Relaxed structures from a DFT study of these cases:
- atomic S on the Al/Sc-terminated Al3Sc(111) surface; 1.1 S atoms/nm²
- subsurface interstitial S under the Al/Sc-terminated Al3Sc(111) surface; 1.1 S atoms/nm²
- inward diffusion of S at the Al/Sc-terminated Al3Sc(111) surface; 1.1 S atoms/nm²
- outward diffusion of S at the Al/Sc-terminated Al3Sc(111) surface; 1.1 S atoms/nm²
- the transition state for diffusion of S into the Al/Sc-terminated Al3Sc(111) surface; 1.1 S atoms/nm²

They can include metastable forms, forms that only their symmetry keeps from distorting, and reference structures, such as a clean host or a free molecule. Many lattices were held, and may come from another functional. Learned potentials proposed many of the starting structures, and made any amorphous part.

A slab (54 Al, 1 S and 18 Sc atoms), relaxed in rev-vdW-DF2 with the first 24 atoms held:
73
Lattice="10.0212 0 0 -5.0106 8.6786 0 0 0 25.3" pbc="T T F"
Sc 3.34 0 5.5
Al 8.351 0 5.5
Al 0.835 1.446 5.5
Al 5.846 1.446 5.5
Sc -1.67 2.893 5.5
Al 3.34 2.893 5.5
Al 0.835 4.339 5.5
Al 5.846 4.339 5.5
Al -1.67 5.786 5.5
Sc 3.34 5.786 5.5
Al -4.176 7.232 5.5
Al 0.835 7.232 5.5
Al 1.67 0 7.862
Sc 6.681 0 7.862
Al -0.835 1.446 7.862
Al 4.176 1.446 7.862
Sc 1.67 2.893 7.862
Al 6.681 2.893 7.862
Al -0.835 4.339 7.862
Al 4.175 4.339 7.862
Sc -3.34 5.786 7.862
Al 1.67 5.786 7.862
Al -0.835 7.232 7.862
Al 4.175 7.232 7.862
Sc 0.003 0.002 10.235
Al 5.02 0.002 10.239
Al 7.517 1.449 10.233
Al 2.503 1.455 10.239
Al 0.006 2.895 10.241
Sc 5.012 2.894 10.243
Al -2.508 4.346 10.244
Al 2.507 4.341 10.233
Sc 0.001 5.789 10.235
Al 5.018 5.787 10.245
Al -2.505 7.233 10.232
Al 2.504 7.238 10.241
Sc 3.343 0.003 12.612
Al 8.348 -0.001 12.596
Al 0.826 1.436 12.606
Al 5.846 1.439 12.609
Al 3.335 2.889 12.61
Sc 8.339 2.896 12.625
Al 0.836 4.336 12.596
Al 5.837 4.323 12.632
Al -1.679 5.788 12.596
Sc 3.35 5.777 12.625
Al -4.168 7.225 12.596
Al 0.831 7.219 12.606
Sc 1.649 2.886 14.938
Sc 1.676 8.656 14.938
Al 1.701 0.004 14.995
Al 4.165 1.426 15.029
Al 9.161 1.466 14.996
Al -0.831 4.341 14.96
Sc -3.337 5.791 14.967
Al 1.7 5.772 14.995
Al 4.176 7.236 14.96
Al -0.846 7.26 14.994
Al 6.705 2.89 15.063
Al 4.162 4.358 15.063
Sc -0.002 5.781 17.256
Sc 5.009 8.675 17.257
Sc 4.997 2.868 17.391
Al -2.484 7.267 17.431
Al 2.484 1.408 17.484
Al 7.537 1.376 17.451
Al -0.051 2.88 17.484
Al -2.411 4.326 17.496
Al 2.435 4.322 17.451
Al 4.953 5.86 17.497
Al 2.521 7.181 17.484
Al -0.021 8.64 17.484
S 5.89 4.414 19.091

A slab (54 Al, 1 S and 18 Sc atoms), relaxed in rev-vdW-DF2 with the first 24 atoms held:
73
Lattice="10.0212 0 0 -5.0106 8.6786 0 0 0 25.3" pbc="T T F"
Sc 3.34 0 5.5
Al 8.351 0 5.5
Al 0.835 1.446 5.5
Al 5.846 1.446 5.5
Sc -1.67 2.893 5.5
Al 3.34 2.893 5.5
Al 0.835 4.339 5.5
Al 5.846 4.339 5.5
Al -1.67 5.786 5.5
Sc 3.34 5.786 5.5
Al -4.176 7.232 5.5
Al 0.835 7.232 5.5
Al 1.67 0 7.862
Sc 6.681 0 7.862
Al -0.835 1.446 7.862
Al 4.176 1.446 7.862
Sc 1.67 2.893 7.862
Al 6.681 2.893 7.862
Al -0.835 4.339 7.862
Al 4.175 4.339 7.862
Sc -3.34 5.786 7.862
Al 1.67 5.786 7.862
Al -0.835 7.232 7.862
Al 4.175 7.232 7.862
Sc -0.001 0.001 10.237
Al 5.015 0 10.243
Al 7.513 1.445 10.234
Al 2.503 1.455 10.246
Al 0.005 2.892 10.236
Sc 5.015 2.895 10.237
Al -2.508 4.349 10.241
Al 2.509 4.342 10.232
Sc 0 5.786 10.24
Al 5.021 5.786 10.239
Al -2.503 7.235 10.236
Al 2.5 7.24 10.24
Sc 3.344 0.001 12.627
Al 0.826 1.439 12.611
Al 5.849 1.435 12.602
Al 3.345 2.897 12.603
Sc 8.347 2.889 12.602
Al 0.84 4.332 12.6
Al 5.848 4.332 12.62
Al -1.667 5.783 12.614
Sc 3.348 5.789 12.606
Al -4.166 7.227 12.602
Al 0.833 7.221 12.62
Al 3.337 8.674 12.613
Sc 1.667 2.905 14.941
Al 1.681 0.026 14.991
Al 4.15 1.459 14.99
Al 9.154 1.481 15.012
Al 6.694 2.875 14.997
Al -0.836 4.309 14.988
Al 4.161 4.385 15.011
Sc -3.307 5.793 14.987
Al 1.7 5.776 14.985
Al 4.185 7.215 15.007
Al -0.859 7.274 15.024
Sc 1.651 8.656 14.979
Sc -0.009 0.025 17.28
Sc 4.996 2.914 17.286
Sc -0.003 5.786 17.313
Al 7.516 4.237 17.386
Al 2.585 7.186 17.386
Al 5.039 0.13 17.505
Al 2.494 1.474 17.45
Al -0.015 2.881 17.492
Al 2.528 4.352 17.532
Al 4.999 5.795 17.536
Al -2.628 7.28 17.524
Al 7.513 1.464 17.565
S -0.85 7.288 19.063

A slab (54 Al, 1 S and 18 Sc atoms), relaxed in rev-vdW-DF2 with the first 24 atoms held:
73
Lattice="10.0212 0 0 -5.0106 8.6786 0 0 0 25.3" pbc="T T F"
Sc 3.34 0 5.5
Al 8.351 0 5.5
Al 0.835 1.446 5.5
Al 5.846 1.446 5.5
Sc -1.67 2.893 5.5
Al 3.34 2.893 5.5
Al 0.835 4.339 5.5
Al 5.846 4.339 5.5
Al -1.67 5.786 5.5
Sc 3.34 5.786 5.5
Al -4.176 7.232 5.5
Al 0.835 7.232 5.5
Al 1.67 0 7.862
Sc 6.681 0 7.862
Al -0.835 1.446 7.862
Al 4.176 1.446 7.862
Sc 1.67 2.893 7.862
Al 6.681 2.893 7.862
Al -0.835 4.339 7.862
Al 4.175 4.339 7.862
Sc -3.34 5.786 7.862
Al 1.67 5.786 7.862
Al -0.835 7.232 7.862
Al 4.175 7.232 7.862
Al 4.979 0.034 10.196
Al -0.033 2.87 10.191
Al 7.506 4.342 10.243
Al 2.538 4.364 10.224
Sc -0.008 5.794 10.21
Al -2.516 7.241 10.242
Al 2.536 7.226 10.226
Sc 0.007 0.006 10.255
Al 7.509 1.433 10.269
Al 2.494 1.479 10.277
Sc 5.017 2.898 10.257
Al 5.004 5.791 10.276
Al 0.91 4.148 12.399
Al 0.907 7.438 12.402
Al -1.714 5.787 12.547
Al 5.855 4.353 12.633
Al -4.166 7.219 12.624
Sc 3.352 0.015 12.657
Al 8.393 0.004 12.662
Al 0.85 1.429 12.665
Al 5.864 1.476 12.661
Sc -1.658 2.889 12.655
Al 3.387 2.902 12.668
Sc 3.274 5.795 12.758
Al 0.53 5.797 14.293
Sc 1.68 3.11 15
Sc -3.255 5.798 14.971
Sc 1.685 8.477 15.006
Al 1.697 0.127 15.075
Al 9.191 1.405 15.094
Al 4.19 1.515 15.086
Al 6.697 2.793 15.066
Al 4.383 4.309 15.107
Al 4.393 7.285 15.101
Al -1.026 4.054 15.31
Al -1.017 7.554 15.32
S 2.391 5.827 15.705
Sc 0.174 5.804 17.189
Sc 0.105 0.035 17.441
Sc 5.111 2.894 17.424
Al 5.13 5.804 17.542
Al 5.103 0.011 17.63
Al 2.614 1.445 17.564
Al 7.626 1.481 17.576
Al 0.097 2.909 17.63
Al -2.416 4.361 17.647
Al -2.408 7.251 17.68
Al 2.635 4.286 17.886
Al 2.634 7.316 17.896

A slab (54 Al, 1 S and 18 Sc atoms), relaxed in rev-vdW-DF2 with the first 24 atoms held:
73
Lattice="10.0212 0 0 -5.0106 8.6786 0 0 0 25.3" pbc="T T F"
Sc 3.34 0 5.5
Al 8.351 0 5.5
Al 0.835 1.446 5.5
Al 5.846 1.446 5.5
Sc -1.67 2.893 5.5
Al 3.34 2.893 5.5
Al 0.835 4.339 5.5
Al 5.846 4.339 5.5
Al -1.67 5.786 5.5
Sc 3.34 5.786 5.5
Al -4.176 7.232 5.5
Al 0.835 7.232 5.5
Al 1.67 0 7.862
Sc 6.681 0 7.862
Al -0.835 1.446 7.862
Al 4.176 1.446 7.862
Sc 1.67 2.893 7.862
Al 6.681 2.893 7.862
Al -0.835 4.339 7.862
Al 4.175 4.339 7.862
Sc -3.34 5.786 7.862
Al 1.67 5.786 7.862
Al -0.835 7.232 7.862
Al 4.175 7.232 7.862
Sc 0.004 0.007 10.247
Al 5.016 0.007 10.232
Al 7.519 1.447 10.238
Al 2.502 1.453 10.245
Al 0.007 2.893 10.245
Sc 5.012 2.892 10.234
Al -2.502 4.347 10.232
Al 2.504 4.337 10.239
Sc -0.001 5.786 10.234
Al 5.018 5.788 10.232
Al -2.506 7.235 10.238
Al 2.504 7.24 10.232
Sc 3.345 0 12.617
Al 8.36 0.011 12.613
Al 0.85 1.472 12.644
Al 5.842 1.458 12.608
Sc -1.672 2.897 12.617
Al 3.321 2.891 12.618
Al 0.844 4.322 12.618
Al 5.866 4.345 12.579
Al -1.658 5.788 12.607
Sc 3.352 5.806 12.6
Al -4.171 7.245 12.613
Al 0.83 7.252 12.579
Al 4.24 4.352 14.851
Al 1.651 5.848 14.852
Sc 6.678 5.788 14.936
Sc 1.674 8.677 14.937
Al 4.178 1.424 15.014
Al 9.163 1.455 14.996
Al -0.855 4.329 15.014
Al 4.166 7.214 15.029
Al -3.321 8.662 14.996
Al 6.692 2.895 15.065
Al -0.837 7.242 15.065
Sc 1.702 2.948 15.184
S 2.669 4.622 17.113
Sc 0.019 0.032 17.312
Sc 4.778 2.984 17.298
Sc 0.196 5.629 17.298
Al 2.671 1.073 17.436
Al -0.406 2.849 17.437
Al 7.364 1.49 17.548
Al 7.39 4.349 17.495
Al -2.391 7.123 17.547
Al 0.072 8.573 17.495
Al 5.096 5.92 17.555
Al 2.58 7.371 17.555
Al 1.821 3.151 18.807

A slab (54 Al, 1 S and 18 Sc atoms), relaxed in rev-vdW-DF2 with the first 24 atoms held:
73
Lattice="10.0212 0 0 -5.0106 8.6786 0 0 0 25.3" pbc="T T F"
Sc 3.34 0 5.5
Al 8.351 0 5.5
Al 0.835 1.446 5.5
Al 5.846 1.446 5.5
Sc -1.67 2.893 5.5
Al 3.34 2.893 5.5
Al 0.835 4.339 5.5
Al 5.846 4.339 5.5
Al -1.67 5.786 5.5
Sc 3.34 5.786 5.5
Al -4.176 7.232 5.5
Al 0.835 7.232 5.5
Al 1.67 0 7.862
Sc 6.681 0 7.862
Al -0.835 1.446 7.862
Al 4.176 1.446 7.862
Sc 1.67 2.893 7.862
Al 6.681 2.893 7.862
Al -0.835 4.339 7.862
Al 4.175 4.339 7.862
Sc -3.34 5.786 7.862
Al 1.67 5.786 7.862
Al -0.835 7.232 7.862
Al 4.175 7.232 7.862
Al 7.586 4.136 10.062
Al -2.436 7.449 10.066
Al 5.001 5.791 10.236
Sc 0.01 0.02 10.259
Al 7.54 1.42 10.295
Al 2.525 1.492 10.298
Al 0.062 2.902 10.298
Sc 5.022 2.881 10.26
Al 2.528 4.362 10.252
Al 2.522 7.22 10.253
Al 0.066 8.677 10.299
Sc -0.052 5.79 10.37
Al -2.687 5.788 11.925
Al 8.38 0.111 12.672
Al 5.897 1.408 12.686
Al 0.881 1.493 12.686
Al 3.368 2.79 12.671
Sc -1.624 3.087 12.702
Al 1.062 4.278 12.711
Sc 3.405 5.788 12.692
Al 1.055 7.286 12.717
Sc -1.624 8.508 12.7
Al 5.691 4.096 12.825
Al 5.694 7.481 12.814
S -0.914 5.76 13.301
Sc -3.161 5.793 14.846
Sc 6.796 0.027 15.066
Al -0.734 1.459 15.083
Al 4.275 1.451 15.09
Sc 1.781 2.878 15.071
Al -3.207 8.673 15.143
Al 6.819 2.908 15.152
Al 4.25 4.39 15.162
Al 1.784 5.793 15.157
Al 4.252 7.202 15.159
Al -0.699 4.22 15.384
Al -0.696 7.359 15.36
Sc 0.117 0.016 17.416
Sc 5.125 2.902 17.432
Sc 0.145 5.797 17.53
Al 2.644 1.411 17.608
Al 7.657 1.501 17.635
Al 5.146 5.794 17.588
Al 2.647 7.234 17.606
Al 5.144 0.043 17.715
Al 0.126 2.875 17.724
Al -2.399 4.361 17.672
Al 2.653 4.365 17.667
Al -2.399 7.232 17.682

A slab (54 Al, 1 S and 18 Sc atoms), relaxed in rev-vdW-DF2 with the first 24 atoms held:
73
Lattice="10.0212 0 0 -5.0106 8.6786 0 0 0 25.3" pbc="T T F"
Sc 3.34 0 5.5
Al 8.351 0 5.5
Al 0.835 1.446 5.5
Al 5.846 1.446 5.5
Sc -1.67 2.893 5.5
Al 3.34 2.893 5.5
Al 0.835 4.339 5.5
Al 5.846 4.339 5.5
Al -1.67 5.786 5.5
Sc 3.34 5.786 5.5
Al -4.176 7.232 5.5
Al 0.835 7.232 5.5
Al 1.67 0 7.862
Sc 6.681 0 7.862
Al -0.835 1.446 7.862
Al 4.176 1.446 7.862
Sc 1.67 2.893 7.862
Al 6.681 2.893 7.862
Al -0.835 4.339 7.862
Al 4.175 4.339 7.862
Sc -3.34 5.786 7.862
Al 1.67 5.786 7.862
Al -0.835 7.232 7.862
Al 4.175 7.232 7.862
Al 5.013 0.024 10.222
Al 7.503 1.472 10.213
Sc 5.002 2.913 10.235
Al 2.514 4.339 10.247
Sc 0.001 5.753 10.227
Al 5.021 5.781 10.25
Al 2.5 7.247 10.235
Sc -4.971 8.668 10.222
Al 2.516 1.462 10.258
Al 0.015 2.881 10.264
Al 7.502 4.348 10.259
Al -2.487 7.226 10.258
Al 8.449 0.186 12.431
Al 0.633 7.233 12.45
Al 3.369 2.884 12.641
Al 0.843 4.332 12.648
Al 5.843 4.306 12.649
Sc 3.302 0.017 12.663
Al 0.846 1.447 12.673
Al 5.863 1.434 12.657
Sc -1.649 2.944 12.668
Al -1.677 5.784 12.67
Sc 3.37 5.753 12.664
Al -4.162 7.228 12.651
S 2.298 7.617 14.016
Sc 1.699 2.88 15.004
Sc 6.686 5.755 14.998
Al 4.208 1.384 15.085
Al -0.851 1.513 15.129
Al 6.723 2.851 15.074
Al 4.197 4.312 15.101
Al -0.819 4.359 15.083
Al -0.86 7.284 15.116
Al -3.342 8.675 15.084
Al 1.725 5.652 15.329
Al 4.283 7.126 15.327
Sc 6.674 0.059 16.112
Sc 9.956 0.038 17.441
Sc 5.06 2.82 17.394
Sc 0.004 5.859 17.432
Al 2.458 1.476 17.581
Al 0.053 2.958 17.591
Al -2.5 4.404 17.578
Al -2.587 7.219 17.626
Al 2.536 4.246 17.708
Al 5.082 5.715 17.685
Al 2.676 6.924 17.924
Al 7.699 1.768 18.016
Al -0.357 8.677 17.965

A slab (54 Al, 1 S and 18 Sc atoms), relaxed in rev-vdW-DF2 with the first 24 atoms held:
73
Lattice="10.0212 0 0 -5.0106 8.6786 0 0 0 25.3" pbc="T T F"
Sc 3.34 0 5.5
Al 8.351 0 5.5
Al 0.835 1.446 5.5
Al 5.846 1.446 5.5
Sc -1.67 2.893 5.5
Al 3.34 2.893 5.5
Al 0.835 4.339 5.5
Al 5.846 4.339 5.5
Al -1.67 5.786 5.5
Sc 3.34 5.786 5.5
Al -4.176 7.232 5.5
Al 0.835 7.232 5.5
Al 1.67 0 7.862
Sc 6.681 0 7.862
Al -0.835 1.446 7.862
Al 4.176 1.446 7.862
Sc 1.67 2.893 7.862
Al 6.681 2.893 7.862
Al -0.835 4.339 7.862
Al 4.175 4.339 7.862
Sc -3.34 5.786 7.862
Al 1.67 5.786 7.862
Al -0.835 7.232 7.862
Al 4.175 7.232 7.862
Sc 0.002 0.007 10.244
Al 5.008 0.009 10.237
Al 7.515 1.449 10.239
Al 0.009 2.895 10.233
Sc 5.011 2.9 10.246
Al 2.509 4.335 10.235
Al 7.509 4.341 10.228
Sc 0.012 5.779 10.241
Al 5.022 5.79 10.238
Al -2.497 7.248 10.233
Al 2.517 7.243 10.233
Al 2.509 1.447 10.255
Al -1.677 5.725 12.52
Al 0.906 7.21 12.53
Al 5.856 1.437 12.597
Al 0.833 1.483 12.589
Al 3.318 2.908 12.592
Sc 8.336 2.904 12.612
Al 0.848 4.321 12.632
Sc 3.357 5.801 12.612
Al -4.158 7.228 12.598
Al 8.367 0.013 12.658
Al 5.835 4.339 12.659
Sc -1.626 8.622 12.714
Al 1.432 0.081 14.842
Al 4.233 1.683 14.85
S -0.876 7.341 14.928
Al 6.674 2.934 15.043
Al -0.824 4.236 14.995
Al 1.768 5.731 14.992
Sc -3.176 5.947 14.982
Sc 1.488 8.623 14.974
Al 9.11 1.473 15.057
Sc 1.696 2.862 15.051
Al 4.207 4.42 15.055
Al 4.153 7.254 15.051
Al 3.157 0.286 16.937
Sc -0.176 6.097 17.074
Sc 0.153 0.07 17.349
Sc 4.871 2.792 17.351
Al 7.493 4.333 17.406
Al 2.53 7.238 17.413
Al 7.566 1.537 17.457
Al -0.144 3.025 17.476
Al 2.473 4.534 17.501
Al 4.924 5.785 17.452
Al 5.51 0.066 18.182
Al -2.805 6.834 18.221
Al 2.107 2.129 18.441

A slab (54 Al, 1 S and 18 Sc atoms), relaxed in rev-vdW-DF2 with the first 24 atoms held:
73
Lattice="10.0212 0 0 -5.0106 8.6786 0 0 0 25.3" pbc="T T F"
Sc 3.34 0 5.5
Al 8.351 0 5.5
Al 0.835 1.446 5.5
Al 5.846 1.446 5.5
Sc -1.67 2.893 5.5
Al 3.34 2.893 5.5
Al 0.835 4.339 5.5
Al 5.846 4.339 5.5
Al -1.67 5.786 5.5
Sc 3.34 5.786 5.5
Al -4.176 7.232 5.5
Al 0.835 7.232 5.5
Al 1.67 0 7.862
Sc 6.681 0 7.862
Al -0.835 1.446 7.862
Al 4.176 1.446 7.862
Sc 1.67 2.893 7.862
Al 6.681 2.893 7.862
Al -0.835 4.339 7.862
Al 4.175 4.339 7.862
Sc -3.34 5.786 7.862
Al 1.67 5.786 7.862
Al -0.835 7.232 7.862
Al 4.175 7.232 7.862
Sc 0.004 0.003 10.243
Al 5.008 0.002 10.231
Al 2.507 1.457 10.248
Al 7.52 1.457 10.229
Al 0.01 2.89 10.243
Sc 5.011 2.911 10.231
Al 2.504 4.338 10.239
Al -2.509 4.353 10.244
Sc 0 5.776 10.234
Al 5.017 5.793 10.243
Al -2.497 7.235 10.243
Al 2.502 7.235 10.234
Al 5.834 1.482 12.539
Al 0.82 7.199 12.549
Sc 3.356 -0.001 12.648
Al 8.37 0.005 12.585
Al 0.858 1.436 12.62
Al 3.345 2.9 12.623
Sc 8.349 2.892 12.628
Al 0.841 4.322 12.627
Al 5.842 4.355 12.633
Al -1.659 5.782 12.627
Sc 3.337 5.798 12.629
Al -4.147 7.24 12.605
Sc 6.575 0.012 14.787
Al 4.169 1.445 15.043
Al -0.781 1.53 15
Sc 1.689 2.883 14.992
Al 6.712 2.918 15.006
Sc -3.317 5.798 14.997
Al 1.688 5.764 14.998
Al -0.832 7.241 15.045
Al 4.261 7.165 14.959
Al 1.709 0.004 15.08
Al -0.829 4.329 15.056
Al 4.18 4.365 15.062
S 3.159 8.614 16.515
Sc 5.117 2.88 17.319
Sc 0.107 5.791 17.338
Al 2.677 1.435 17.523
Al 2.59 4.315 17.514
Al -2.415 4.357 17.495
Al 0.085 2.934 17.586
Al 5.103 5.725 17.602
Al -2.325 7.244 17.554
Sc -4.798 8.672 17.625
Al 0.112 8.674 17.6
Al 7.623 1.687 18.224
Al 2.603 6.973 18.287

A slab (54 Al, 1 S and 18 Sc atoms), relaxed in rev-vdW-DF2 with the first 24 atoms held:
73
Lattice="10.0212 0 0 -5.0106 8.6786 0 0 0 25.3" pbc="T T F"
Sc 3.34 0 5.5
Al 8.351 0 5.5
Al 0.835 1.446 5.5
Al 5.846 1.446 5.5
Sc -1.67 2.893 5.5
Al 3.34 2.893 5.5
Al 0.835 4.339 5.5
Al 5.846 4.339 5.5
Al -1.67 5.786 5.5
Sc 3.34 5.786 5.5
Al -4.176 7.232 5.5
Al 0.835 7.232 5.5
Al 1.67 0 7.862
Sc 6.681 0 7.862
Al -0.835 1.446 7.862
Al 4.176 1.446 7.862
Sc 1.67 2.893 7.862
Al 6.681 2.893 7.862
Al -0.835 4.339 7.862
Al 4.175 4.339 7.862
Sc -3.34 5.786 7.862
Al 1.67 5.786 7.862
Al -0.835 7.232 7.862
Al 4.175 7.232 7.862
Sc 0.001 -0.001 10.234
Al 5.018 -0.001 10.245
Al 7.515 1.444 10.239
Al 2.508 1.454 10.232
Al 0.007 2.895 10.231
Sc 5.01 2.893 10.234
Al -2.507 4.346 10.231
Al 2.504 4.342 10.237
Sc 0.004 5.793 10.247
Al 5.016 5.792 10.232
Al -2.502 7.233 10.238
Al 2.502 7.238 10.244
Sc 3.338 0.003 12.617
Al 5.854 1.428 12.617
Al 0.855 1.451 12.579
Sc -1.659 2.912 12.598
Al 3.351 2.894 12.608
Al 0.839 4.351 12.613
Al 5.84 4.36 12.579
Al -1.661 5.796 12.613
Sc 3.344 5.785 12.617
Al -4.18 7.243 12.609
Al 0.85 7.257 12.643
Al 3.321 8.676 12.618
Al -0.77 1.459 14.85
Sc 1.667 2.895 14.938
Al 6.66 2.954 14.851
Sc -3.336 5.784 14.937
Al 4.155 1.435 15.014
Al -0.846 4.319 15.027
Al 1.69 5.769 14.996
Al -0.857 7.241 14.995
Al 4.177 7.208 15.015
Al 1.682 0.002 15.065
Al 4.173 4.349 15.065
Sc 6.713 0.054 15.179
S 7.681 1.73 17.099
Sc 9.791 0.086 17.297
Sc 5.202 2.736 17.298
Sc 0.016 5.813 17.309
Al 2.665 6.862 17.44
Al -0.399 8.632 17.438
Al 2.38 1.453 17.497
Al 2.619 4.23 17.547
Al 5.08 5.681 17.496
Al -2.655 7.275 17.547
Al 0.081 3.023 17.556
Al -2.433 4.476 17.556
Al 6.838 0.273 18.809
